Relaxed structures from a DFT study of Mo at the Σ11 (113)[1-10] symmetric tilt grain boundary in fcc Rh

They can include metastable forms and reference structures, such as a clean host or a free molecule. Learned potentials proposed many of the starting structures, and made any amorphous part.

A slab (MoRh167), relaxed in r2SCAN with the first 21 atoms held:
168
Lattice="9.4061 4.4566 0 0 8.9132 0 0 0 39.15" pbc="T T F"
Rh 1.341 5.662 18.885
Rh 4.028 5.662 18.885
Rh 6.716 5.662 18.885
Rh 9.403 5.662 18.885
Rh 2.685 10.119 18.885
Rh 5.372 10.119 18.885
Rh 8.059 10.119 18.885
Rh 1.341 3.236 20.149
Rh 4.028 3.236 20.149
Rh 6.716 3.236 20.149
Rh 2.685 7.693 20.149
Rh 5.372 7.693 20.149
Rh 8.059 7.693 20.149
Rh 9.403 12.149 20.149
Rh 1.341 5.663 21.413
Rh 4.028 5.664 21.413
Rh 6.716 5.664 21.413
Rh 9.403 5.664 21.413
Rh 2.685 10.12 21.413
Rh 5.372 10.12 21.413
Rh 8.059 10.12 21.413
Rh 1.34 5.703 6.482
Rh 4.027 5.704 6.482
Rh 6.714 5.703 6.482
Rh 9.402 5.704 6.482
Rh 2.683 10.16 6.482
Rh 5.371 10.16 6.482
Rh 8.058 10.16 6.482
Rh 1.341 3.258 7.445
Rh 4.029 3.258 7.445
Rh 6.716 3.258 7.445
Rh 2.685 7.715 7.445
Rh 5.372 7.715 7.445
Rh 8.06 7.715 7.445
Rh 9.403 12.171 7.445
Rh 1.34 0.793 8.65
Rh 2.684 5.25 8.65
Rh 5.372 5.25 8.65
Rh 8.059 5.25 8.65
Rh 4.028 9.707 8.65
Rh 6.715 9.707 8.65
Rh 9.403 9.707 8.65
Rh 2.684 2.838 9.779
Rh 5.371 2.838 9.779
Rh 1.34 7.295 9.779
Rh 4.028 7.295 9.779
Rh 6.715 7.295 9.779
Rh 9.402 7.295 9.779
Rh 8.059 11.751 9.779
Rh 1.341 4.866 10.915
Rh 4.028 4.867 10.915
Rh 6.716 4.867 10.915
Rh 9.403 4.867 10.915
Rh 2.685 9.323 10.915
Rh 5.372 9.323 10.915
Rh 8.059 9.323 10.915
Rh 1.34 2.435 12.055
Rh 4.027 2.435 12.055
Rh 2.683 6.892 12.055
Rh 5.371 6.892 12.055
Rh 8.058 6.892 12.055
Rh 6.715 11.348 12.055
Rh 9.402 11.348 12.055
Rh 2.683 4.46 13.219
Rh 5.371 4.46 13.219
Rh 8.058 4.46 13.219
Rh 1.339 8.916 13.219
Rh 4.027 8.916 13.219
Rh 6.714 8.916 13.219
Rh 9.402 8.916 13.219
Rh 2.683 2.027 14.353
Rh 1.339 6.484 14.353
Rh 4.027 6.484 14.353
Rh 6.714 6.484 14.353
Rh 9.402 6.484 14.353
Rh 5.371 10.941 14.353
Rh 8.058 10.941 14.353
Rh 1.34 4.049 15.505
Rh 4.027 4.049 15.505
Rh 6.715 4.049 15.505
Rh 2.684 8.506 15.505
Rh 5.371 8.506 15.505
Rh 8.059 8.506 15.505
Rh 9.402 12.962 15.505
Rh 1.34 1.624 16.643
Rh 2.684 6.08 16.643
Rh 5.371 6.081 16.643
Rh 8.059 6.081 16.642
Rh 4.028 10.537 16.643
Rh 6.715 10.538 16.642
Rh 9.402 10.537 16.643
Rh 2.684 3.644 17.822
Rh 5.371 3.644 17.822
Rh 1.34 8.101 17.822
Rh 4.027 8.101 17.822
Rh 6.715 8.101 17.822
Rh 9.402 8.101 17.822
Rh 8.059 12.557 17.822
Rh 2.683 3.645 22.471
Rh 5.37 3.645 22.472
Rh 1.34 8.102 22.473
Rh 4.027 8.102 22.473
Rh 6.714 8.101 22.472
Rh 9.403 8.102 22.472
Rh 8.059 12.558 22.472
Rh 1.341 1.626 23.653
Rh 2.684 6.082 23.655
Rh 5.371 6.082 23.653
Rh 8.06 6.083 23.655
Rh 4.027 10.539 23.653
Rh 6.714 10.539 23.654
Rh 9.402 10.539 23.654
Rh 1.339 4.051 24.795
Rh 4.028 4.051 24.795
Rh 6.715 4.054 24.796
Rh 2.684 8.511 24.8
Rh 5.37 8.508 24.796
Rh 8.058 8.51 24.796
Rh 9.403 12.964 24.796
Rh 2.683 2.032 25.94
Rh 1.338 6.483 25.933
Rh 4.027 6.483 25.934
Rh 6.714 6.483 25.936
Rh 9.393 6.483 25.919
Rh 5.379 10.94 25.919
Rh 8.058 10.94 25.937
Rh 2.683 4.458 27.092
Rh 5.369 4.46 27.099
Rh 8.056 4.466 27.097
Rh 1.343 8.92 27.098
Rh 4.024 8.921 27.098
Rh 6.717 8.922 27.097
Rh 9.404 8.917 27.099
Rh 1.347 2.44 28.245
Rh 4.021 2.44 28.245
Rh 2.684 6.87 28.228
Rh 5.375 6.909 28.23
Rh 8.06 6.897 28.245
Rh 6.715 11.354 28.245
Rh 9.399 11.365 28.23
Rh 0.001 0.41 29.367
Rh 1.353 4.843 29.384
Rh 4.015 4.843 29.384
Rh 6.714 4.865 29.372
Rh 5.367 9.323 29.367
Rh 8.06 9.322 29.372
Rh 2.684 9.357 29.388
Rh 0.02 2.816 30.505
Rh 5.347 2.817 30.507
Rh 1.351 7.281 30.501
Rh 4.017 7.281 30.501
Rh 6.687 7.274 30.503
Rh 8.088 11.731 30.503
Mo 2.684 2.838 30.574
Rh 1.352 0.827 31.699
Rh 2.684 5.293 31.691
Rh 5.372 5.275 31.708
Rh 8.07 5.274 31.695
Rh 4.017 9.739 31.698
Rh 6.706 9.73 31.694
Rh 9.404 9.731 31.707
Rh 1.338 3.282 32.688
Rh 4.028 3.282 32.688
Rh 6.734 3.262 32.657
Rh 5.369 7.701 32.683
Rh 8.039 7.718 32.658
Rh 2.683 7.75 32.691
Rh 9.404 12.157 32.683

A slab (MoRh167), relaxed in r2SCAN with the first 21 atoms held:
168
Lattice="9.4061 4.4566 0 0 8.9132 0 0 0 39.15" pbc="T T F"
Rh 1.341 5.662 18.885
Rh 4.028 5.662 18.885
Rh 6.716 5.662 18.885
Rh 9.403 5.662 18.885
Rh 2.685 10.119 18.885
Rh 5.372 10.119 18.885
Rh 8.059 10.119 18.885
Rh 1.341 3.236 20.149
Rh 4.028 3.236 20.149
Rh 6.716 3.236 20.149
Rh 2.685 7.693 20.149
Rh 5.372 7.693 20.149
Rh 8.059 7.693 20.149
Rh 9.403 12.149 20.149
Rh 1.341 5.663 21.413
Rh 4.028 5.664 21.413
Rh 6.716 5.664 21.413
Rh 9.403 5.664 21.413
Rh 2.685 10.12 21.413
Rh 5.372 10.12 21.413
Rh 8.059 10.12 21.413
Rh 0.006 1.285 6.447
Rh 2.674 1.285 6.448
Rh 1.338 5.534 6.435
Rh 4.019 5.69 6.467
Rh 6.705 5.726 6.477
Rh 8.065 10.146 6.468
Rh 5.38 10.183 6.477
Mo 1.34 3.233 7.445
Rh 4.009 3.262 7.446
Rh 6.754 3.255 7.444
Rh 5.333 7.712 7.443
Rh 8.078 7.717 7.447
Rh 0.011 7.693 7.48
Rh 2.669 7.692 7.48
Rh 1.34 0.776 8.635
Rh 5.375 5.251 8.642
Rh 8.068 5.25 8.629
Rh 4.018 9.707 8.629
Rh 6.71 9.707 8.642
Rh 2.684 5.258 8.655
Rh 9.403 9.716 8.655
Rh 0.015 2.844 9.739
Rh 2.665 2.844 9.74
Rh 5.362 2.833 9.778
Rh 1.34 7.288 9.798
Rh 4.035 7.305 9.787
Rh 6.723 7.289 9.778
Rh 8.05 11.761 9.788
Rh 1.34 4.872 10.915
Rh 4.029 4.86 10.914
Rh 6.715 4.866 10.91
Rh 9.4 4.875 10.914
Rh 2.687 9.331 10.914
Rh 5.373 9.322 10.91
Rh 8.059 9.316 10.914
Rh 1.34 2.44 12.041
Rh 4.04 2.431 12.073
Rh 2.688 6.89 12.056
Rh 5.371 6.888 12.057
Rh 8.045 6.888 12.073
Rh 6.714 11.345 12.057
Rh 9.398 11.347 12.056
Rh 2.684 4.456 13.215
Rh 5.373 4.458 13.218
Rh 8.06 4.458 13.218
Rh 1.339 8.918 13.214
Rh 4.025 8.915 13.218
Rh 6.712 8.915 13.218
Rh 9.401 8.912 13.215
Rh 2.681 2.026 14.35
Rh 9.403 6.483 14.35
Rh 1.339 6.482 14.354
Rh 4.027 6.482 14.355
Rh 6.713 6.481 14.36
Rh 5.372 10.938 14.361
Rh 8.058 10.939 14.355
Rh 1.34 4.048 15.503
Rh 4.027 4.047 15.505
Rh 6.717 4.048 15.508
Rh 2.682 8.505 15.505
Rh 5.369 8.505 15.508
Rh 8.059 8.504 15.506
Rh 9.404 12.962 15.505
Rh 1.34 1.624 16.643
Rh 2.685 6.08 16.642
Rh 5.375 6.081 16.64
Rh 8.06 6.08 16.644
Rh 4.026 10.536 16.644
Rh 6.711 10.537 16.64
Rh 9.401 10.536 16.641
Rh 2.683 3.644 17.822
Rh 5.37 3.644 17.823
Rh 1.34 8.1 17.821
Rh 4.027 8.099 17.823
Rh 6.716 8.101 17.823
Rh 9.403 8.101 17.822
Rh 8.059 12.556 17.823
Rh 2.683 3.646 22.473
Rh 5.371 3.646 22.472
Rh 1.34 8.102 22.473
Rh 4.027 8.102 22.473
Rh 6.715 8.102 22.473
Rh 9.402 8.102 22.472
Rh 8.058 12.559 22.472
Rh 1.34 1.627 23.655
Rh 2.683 6.084 23.655
Rh 5.371 6.084 23.655
Rh 8.059 6.084 23.655
Rh 4.028 10.541 23.655
Rh 6.715 10.54 23.655
Rh 9.402 10.54 23.655
Rh 1.34 4.054 24.796
Rh 4.027 4.054 24.796
Rh 6.715 4.054 24.796
Rh 2.684 8.511 24.796
Rh 5.371 8.511 24.796
Rh 8.059 8.511 24.796
Rh 9.402 12.967 24.796
Rh 2.683 2.031 25.935
Rh 1.339 6.487 25.934
Rh 4.027 6.487 25.934
Rh 6.714 6.487 25.934
Rh 9.402 6.487 25.934
Rh 5.371 10.944 25.934
Rh 8.058 10.944 25.934
Rh 2.683 4.463 27.095
Rh 5.371 4.463 27.095
Rh 8.058 4.463 27.095
Rh 1.34 8.92 27.095
Rh 4.027 8.92 27.095
Rh 6.714 8.92 27.095
Rh 9.402 8.92 27.095
Rh 1.341 2.439 28.239
Rh 4.028 2.439 28.239
Rh 2.684 6.896 28.239
Rh 5.372 6.896 28.239
Rh 8.059 6.896 28.238
Rh 6.715 11.352 28.238
Rh 9.403 11.352 28.239
Rh 1.34 4.867 29.369
Rh 4.028 4.867 29.369
Rh 6.715 4.867 29.369
Rh 9.403 4.867 29.369
Rh 2.684 9.324 29.369
Rh 5.372 9.324 29.369
Rh 8.059 9.324 29.369
Rh 2.684 2.823 30.503
Rh 5.372 2.823 30.503
Rh 1.34 7.28 30.503
Rh 4.028 7.28 30.503
Rh 6.715 7.279 30.503
Rh 9.403 7.279 30.503
Rh 8.059 11.736 30.503
Rh 1.341 0.83 31.707
Rh 2.685 5.287 31.707
Rh 5.373 5.287 31.707
Rh 8.06 5.287 31.707
Rh 4.029 9.743 31.707
Rh 6.716 9.743 31.707
Rh 9.404 9.744 31.707
Rh 1.34 3.277 32.67
Rh 4.027 3.277 32.67
Rh 6.715 3.277 32.67
Rh 2.683 7.733 32.67
Rh 5.371 7.733 32.67
Rh 8.058 7.733 32.67
Rh 9.402 12.19 32.67
